Relaxed surfaces of LaRh2Ge2 (I4/mmm)

Miller indices refer to the conventional cell with roughly a = 4.2 Å, c = 10.6 Å. A slab's termination, or an adsorbate's site, needn't be the most stable one. Unless it was free, the lattice is the bulk crystal's, which may come from another functional.

A (001) slab with C added as an adsorbate (1 C, 8 Ge, 4 La and 8 Rh atoms), relaxed in RPBE with the first 13 atoms held:
21
Lattice="5.9952 0 0 0 5.9952 0 0 0 26.4293" pbc="T T F"
La 0 0 7.076
Ge 2.998 0 7.913
Ge 0 2.998 7.913
Rh 1.527 1.527 9.28
Rh 4.468 1.527 9.28
Rh 1.527 4.468 9.28
Rh 4.468 4.468 9.28
Ge 0 0 10.52
Ge 2.998 2.998 10.687
La 2.998 0 11.965
La 0 2.998 11.965
Ge 0 0 13.243
Ge 2.998 2.998 13.409
Rh 1.489 1.445 14.715
Rh 4.428 1.4 14.693
Rh 1.489 4.551 14.715
Rh 4.428 4.595 14.693
C 3.152 0 15.517
Ge 5.934 2.998 16.048
Ge 1.696 0 16.92
La 2.971 2.998 16.901

A (001) slab (8 Ge, 4 La and 8 Rh atoms), relaxed in RPBE with the first 13 atoms held:
20
Lattice="5.9952 0 0 0 5.9952 0 0 0 26.4293" pbc="T T F"
La 0 0 7.076
Ge 2.998 0 7.913
Ge 0 2.998 7.913
Rh 1.527 1.527 9.28
Rh 4.468 1.527 9.28
Rh 1.527 4.468 9.28
Rh 4.468 4.468 9.28
Ge 0 0 10.52
Ge 2.998 2.998 10.687
La 2.998 0 11.965
La 0 2.998 11.965
Ge 0 0 13.243
Ge 2.998 2.998 13.409
Rh 1.47 1.47 14.649
Rh 4.523 1.469 14.65
Rh 1.47 4.525 14.649
Rh 4.523 4.526 14.65
Ge 2.994 0 16.02
Ge 0 2.998 16.014
La 2.999 2.998 16.855

A (001) slab with CH3 added as an adsorbate (1 C, 8 Ge, 3 H, 4 La and 8 Rh atoms), relaxed in RPBE with the first 13 atoms held:
24
Lattice="5.9952 0 0 0 5.9952 0 0 0 26.4293" pbc="T T F"
La 0 0 7.076
Ge 2.998 0 7.913
Ge 0 2.998 7.913
Rh 1.527 1.527 9.28
Rh 4.468 1.527 9.28
Rh 1.527 4.468 9.28
Rh 4.468 4.468 9.28
Ge 0 0 10.52
Ge 2.998 2.998 10.687
La 2.998 0 11.965
La 0 2.998 11.965
Ge 0 0 13.243
Ge 2.998 2.998 13.409
Rh 1.468 1.468 14.614
Rh 4.527 1.468 14.614
Rh 1.468 4.527 14.616
Rh 4.527 4.527 14.616
Ge 2.998 0.001 15.935
Ge 0 2.997 15.935
La 2.998 3.003 17.19
C 2.998 3.075 19.657
H 2.107 3.606 20.046
H 3.888 3.606 20.046
H 2.998 2.066 20.112

A (001) slab with CH3 added as an adsorbate (1 C, 8 Ge, 3 H, 4 La and 8 Rh atoms), relaxed in RPBE with the first 13 atoms held:
24
Lattice="5.9952 0 0 0 5.9952 0 0 0 26.4293" pbc="T T F"
La 0 0 7.076
Ge 2.998 0 7.913
Ge 0 2.998 7.913
Rh 1.527 1.527 9.28
Rh 4.468 1.527 9.28
Rh 1.527 4.468 9.28
Rh 4.468 4.468 9.28
Ge 0 0 10.52
Ge 2.998 2.998 10.687
La 2.998 0 11.965
La 0 2.998 11.965
Ge 0 0 13.243
Ge 2.998 2.998 13.409
Rh 1.48 1.464 14.674
Rh 4.516 1.464 14.671
Rh 1.48 4.531 14.674
Rh 4.516 4.531 14.671
Ge 0.016 2.998 15.957
Ge 2.99 0 16.085
La 3.057 2.998 16.862
C 5.804 2.998 18.103
H 5.301 2.085 18.469
H 5.301 3.91 18.469
H 0.795 2.998 18.602

A (001) slab with CH3 added as an adsorbate (1 C, 8 Ge, 3 H, 4 La and 8 Rh atoms), relaxed in RPBE with the first 13 atoms held:
24
Lattice="5.9952 0 0 0 5.9952 0 0 0 26.4293" pbc="T T F"
La 0 0 7.076
Ge 2.998 0 7.913
Ge 0 2.998 7.913
Rh 1.527 1.527 9.28
Rh 4.468 1.527 9.28
Rh 1.527 4.468 9.28
Rh 4.468 4.468 9.28
Ge 0 0 10.52
Ge 2.998 2.998 10.687
La 2.998 0 11.965
La 0 2.998 11.965
Ge 0 0 13.243
Ge 2.998 2.998 13.409
Rh 1.465 1.48 14.678
Rh 4.532 1.48 14.667
Rh 1.465 4.515 14.678
Rh 4.532 4.515 14.667
Ge 3.006 0 15.957
Ge 5.987 2.998 16.085
La 2.991 2.998 16.858
C 3.078 0 18.104
H 3.662 0.855 18.495
H 3.662 5.14 18.495
H 2.076 0 18.555
